Relaxed surfaces of InRuNi2O6 (R3)

Miller indices refer to the conventional cell with roughly a = 5.2 Å, c = 13.8 Å. A slab's termination, or an adsorbate's site, needn't be the most stable one. Unless it was free, the lattice is the bulk crystal's, which may come from another functional.

A (0001) slab (3 In, 6 Ni, 18 O and 3 Ru atoms, net moment 3.2 μB), relaxed in r2SCAN+U with the first 10 atoms held:
30
Lattice="5.1738 0 0 -2.5869 4.4806 0 0 0 27.7124" pbc="T T F"
In 0 2.987 11.851
O 3.673 0.069 12.713
O 0.81 1.266 12.713
O 3.278 3.146 12.713
Ni 2.587 1.494 13.615
Ru 0 0 14.027
O 1.7 0.097 14.95
O 4.24 1.423 14.95
O 1.821 2.96 14.95
Ni 0 2.987 15.861
O 3.181 0.09 8.044
O 1.074 1.681 8.044
O 3.505 2.71 8.044
In 0 0 8.277
Ni 0 2.987 9.041
Ru 2.587 1.494 9.247
O -0.845 1.504 10.228
O 1.707 2.997 10.228
O -0.862 4.461 10.228
Ni 0 0 11.292
In 2.587 1.494 16.533
O 0.674 1.622 17.34
O -1.519 3.086 17.34
O 0.846 4.253 17.34
Ni 0 0 18.413
Ru 0 2.987 18.645
O -0.78 1.531 19.571
O 1.651 3.04 19.571
O -0.871 4.391 19.571
Ni 2.587 1.494 20.016

A (10-14) slab (4 In, 8 Ni, 24 O and 4 Ru atoms, net moment 6 μB), relaxed in r2SCAN+U with the first 18 atoms held:
40
Lattice="5.1738 0 0 0 7.5653 0 0 0 25.2645" pbc="T T F"
O 0.691 4.461 10.668
O 4.287 0.676 10.772
Ni 0 2.491 11.029
Ni 0 6.32 10.97
In 2.587 4.059 11.446
Ru 2.587 0.187 11.561
O 1.821 1.954 11.765
O 3.397 5.947 11.822
O 1.086 6.892 12.557
O 4.24 3.168 12.708
O 3.278 0.434 13.417
O 1.7 4.215 13.521
Ni 2.587 2.293 13.719
Ni 2.587 6.03 13.778
In 0 0.032 14.195
Ru 0 3.725 14.31
O 4.408 5.492 14.514
O 0.81 1.92 14.571
O 4.25 3.766 7.408
O 3.218 0.782 7.863
O 1.785 4.756 8.202
Ni 2.73 2.693 8.257
Ni 2.647 6.525 8.408
In 5.078 0.588 8.715
Ru 0.111 4.222 8.741
O 4.509 6.087 8.927
O 0.92 2.365 8.964
O 3.739 3.331 9.863
O 1.645 7.216 9.968
O 3.692 2.828 15.312
O 1.661 6.68 15.45
O 4.336 0.174 16.296
O 0.609 3.952 16.29
Ni 0.106 1.905 16.444
Ni 5.114 5.873 16.515
In 2.566 3.625 16.831
Ru 2.478 7.232 17.058
O 1.907 1.56 17.267
O 3.369 5.457 17.351
O 1.088 6.602 17.996

A (10-17) slab (6 In, 12 Ni, 36 O and 6 Ru atoms, net moment 6.6 μB), relaxed in r2SCAN+U with the first 24 atoms held:
60
Lattice="5.1738 0 0 -2.5869 11.4388 0 0 0 26.1046" pbc="T T F"
O 3.397 5.192 11.137
Ni 0 1.648 11.197
In 2.587 3.269 11.226
O 1.7 11.263 11.384
O 1.086 6.286 11.622
O 1.821 1.303 12.041
Ni 2.587 9.445 12.038
O 3.278 7.569 12.192
Ru 0 10.977 12.268
O 4.24 2.707 12.664
Ni 2.587 5.743 13.015
In 0 7.365 13.044
O 0.81 9.287 12.955
O 1.7 3.919 13.202
O -1.501 10.382 13.44
Ni 2.587 2.101 13.856
O -0.766 5.398 13.859
O 3.278 0.225 14.01
Ru 0 3.634 14.086
O 1.653 6.803 14.482
O 0.81 1.944 14.773
Ni 0 9.838 14.833
In 0 0.021 14.862
O -0.887 8.015 15.02
O 4.224 1.794 7.37
O 1.688 2.949 7.843
Ni 2.573 4.592 8.011
Ni 2.635 1.123 8.419
O -0.776 4.427 8.405
O 0.548 10.588 8.527
Ru -0.016 2.693 8.61
O 1.748 5.938 9.035
O 0.849 0.959 9.303
In 2.388 10.655 9.402
Ni -0.018 8.971 9.512
O -0.922 7.251 9.589
O 3.668 2.098 9.87
Ni 0.02 5.392 10.064
O 1.847 8.674 10.142
O 0.689 3.457 10.398
Ru 2.62 6.863 10.438
O -0.955 10.06 10.867
O 3.691 3.014 15.261
Ni -0.015 6.199 15.617
O 1.717 9.465 15.807
O 0.627 4.317 15.916
Ru 2.573 7.655 16.005
O -0.86 10.897 16.347
In 2.578 4.172 16.536
Ni 0.117 2.443 16.583
O 3.456 5.996 16.6
O 4.37 0.753 16.825
O 1.043 7.059 17.069
O 1.912 2.382 17.497
Ni 2.585 10.477 17.537
In 0.073 8.745 17.611
Ru 2.523 0.524 17.734
O 3.235 8.558 17.659
O 0.856 10.398 18.492
O 1.117 0.146 18.774

A (01-15) slab (5 In, 10 Ni, 30 O and 5 Ru atoms, net moment 5 μB), relaxed in r2SCAN+U with the first 20 atoms held:
50
Lattice="5.1738 0 0 2.5869 8.7926 0 0 0 26.3976" pbc="T T F"
O 3.278 5.604 10.948
Ni 5.174 2.144 11.34
O 4.24 0.335 11.392
Ru 2.587 7.431 11.359
O 5.984 4.007 11.94
O 4.287 8.001 12.092
O 3.673 2.99 12.572
Ni 2.587 4.677 12.586
In 2.587 1.209 12.665
O 6.995 6.627 12.946
O 0.691 1.799 13.313
Ru 5.174 3.626 13.724
Ni 5.174 7.131 13.705
O 4.24 5.322 13.757
O 3.397 0.202 14.306
O 1.7 4.196 14.457
O 3.673 7.978 14.938
Ni 5.174 0.871 14.951
In 2.587 6.196 15.031
O 4.408 2.822 15.311
O 3.556 3.032 7.207
O 1.048 2.086 7.587
Ni 5.18 3.704 7.895
O 4.427 5.357 8.35
O 3.237 0.6 8.524
Ru 2.636 2.473 8.668
In 5.251 0.781 8.816
O 1.68 4.233 8.887
Ni 2.71 5.896 9.014
O 3.397 7.783 9.526
O 4.361 2.862 9.659
O 6.298 6.827 10.181
Ni 5.176 8.49 10.192
In 5.219 5.024 10.28
O 1.672 1.548 10.392
O 5.907 6.79 15.76
Ni 2.573 3.3 16.077
Ru 5.167 8.604 16.087
O 1.623 1.542 16.161
O 3.509 5.179 16.649
O 4.35 0.413 16.905
In 5.152 2.433 17.319
O 6.277 4.156 17.391
Ni 5.292 5.963 17.541
O 4.455 7.896 17.677
O 3.321 2.957 18.097
Ni 2.64 8.018 18.096
Ru 2.79 4.8 18.366
O 6.978 6.439 18.539
O 4.278 5.352 19.186
